Relaxed surfaces of AuInTe2 (I-42d)

Miller indices refer to the conventional cell with roughly a = 6.3 Å, c = 12.6 Å. A slab's termination, or an adsorbate's site, needn't be the most stable one. Unless it was free, the lattice is the bulk crystal's, which may come from another functional.

A (101) slab (4 Au, 4 In and 8 Te atoms), relaxed in RPBE with the first 7 atoms held:
16
Lattice="6.5912 0 0 -3.2956 7.3747 0 0 0 25.4761" pbc="T T F"
Te 4.854 3.69 10.855
In 0 1.478 11.592
Te 1.648 6.601 12.41
Au 3.296 4.429 13.066
Te 1.737 2.217 13.804
Au 3.296 0.005 14.541
Te -1.648 5.208 15.197
Te 1.247 5.183 7.547
Au 3.137 6.859 8.255
Au 2.974 3.778 8.977
Te 1.742 0.923 9.343
In 0.023 5.935 10.047
In -0.056 2.839 16.029
In 2.695 5.693 16.836
Te 4.683 0.797 16.879
Te 1.54 3.614 18.239

A (101) slab with H added as an adsorbate (4 Au, 1 H, 4 In and 8 Te atoms), relaxed in RPBE with the first 11 atoms held:
17
Lattice="6.5912 0 0 -3.2956 7.3747 0 0 0 25.4761" pbc="T T F"
Te 1.247 5.183 6.297
Au 3.137 6.859 7.005
Au 2.974 3.778 7.727
Te 1.742 0.923 8.093
In 0.023 5.935 8.797
Te 4.854 3.69 9.605
In 0 1.478 10.342
Te 1.648 6.601 11.16
Au 3.296 4.429 11.816
Te 1.737 2.217 12.554
Au 3.296 0.005 13.291
Te -1.686 5.239 13.898
In -0.021 2.991 14.817
Te 4.793 0.803 15.47
In 3.191 5.948 16.239
Te 1.659 3.684 16.951
H -2.287 6.427 17.499

A (101) slab with H added as an adsorbate (4 Au, 1 H, 4 In and 8 Te atoms), relaxed in RPBE with the first 11 atoms held:
17
Lattice="6.5912 0 0 -3.2956 7.3747 0 0 0 25.4761" pbc="T T F"
Te 1.247 5.183 6.297
Au 3.137 6.859 7.005
Au 2.974 3.778 7.727
Te 1.742 0.923 8.093
In 0.023 5.935 8.797
Te 4.854 3.69 9.605
In 0 1.478 10.342
Te 1.648 6.601 11.16
Au 3.296 4.429 11.816
Te 1.737 2.217 12.554
Au 3.296 0.005 13.291
Te -1.682 5.246 13.949
In -0.239 2.841 14.659
In 2.044 5.72 14.746
Te 4.526 1.004 15.734
H 2.582 2.826 16.626
Te 1.263 3.817 17.022

A (101) slab (4 Au, 4 In and 8 Te atoms), relaxed in RPBE with the first 11 atoms held:
16
Lattice="6.5912 0 0 -3.2956 7.3747 0 0 0 25.4761" pbc="T T F"
Te 1.247 5.183 6.297
Au 3.137 6.859 7.005
Au 2.974 3.778 7.727
Te 1.742 0.923 8.093
In 0.023 5.935 8.797
Te 4.854 3.69 9.605
In 0 1.478 10.342
Te 1.648 6.601 11.16
Au 3.296 4.429 11.816
Te 1.737 2.217 12.554
Au 3.296 0.005 13.291
Te -1.572 5.14 13.871
In -0.024 2.788 14.792
In 2.753 5.64 15.493
Te 4.721 0.736 15.618
Te 1.624 3.568 16.946
